Relaxed crystal structures

SbOBr (P21), relaxed in r2SCAN+rVV10:
{"group": "P2_1", "cell": {"a": 4.011, "b": 4.024, "c": 8.021, "beta": 87.58}, "sites": [["Sb", "2a", 0.1627, 0, 0.1505], ["Br", "2a", 0.2551, 0.8807, 0.6574], ["O", "2a", 0.2255, 0.3996, -0.0009]]}

PbIBr (P21/m), relaxed in r2SCAN+rVV10:
{"group": "P2_1/m", "cell": {"a": 5.998, "b": 4.743, "c": 8.229, "beta": 111.03}, "sites": [["Pb", "2e", 0.3232, 0.25, 0.2103], ["Br", "2e", 0.7719, 0.25, 0.0601], ["I", "2e", 0.2006, 0.75, 0.4241]]}

CdBrF (P4/nmm), relaxed in r2SCAN+rVV10:
{"group": "P4/nmm", "origin": 2, "cell": {"a": 3.713, "c": 8.225}, "sites": [["Cd", "2c", 0.25, 0.25, 0.1678], ["F", "2a", 0.75, 0.25, 0], ["Br", "2c", 0.25, 0.25, 0.6721]]}
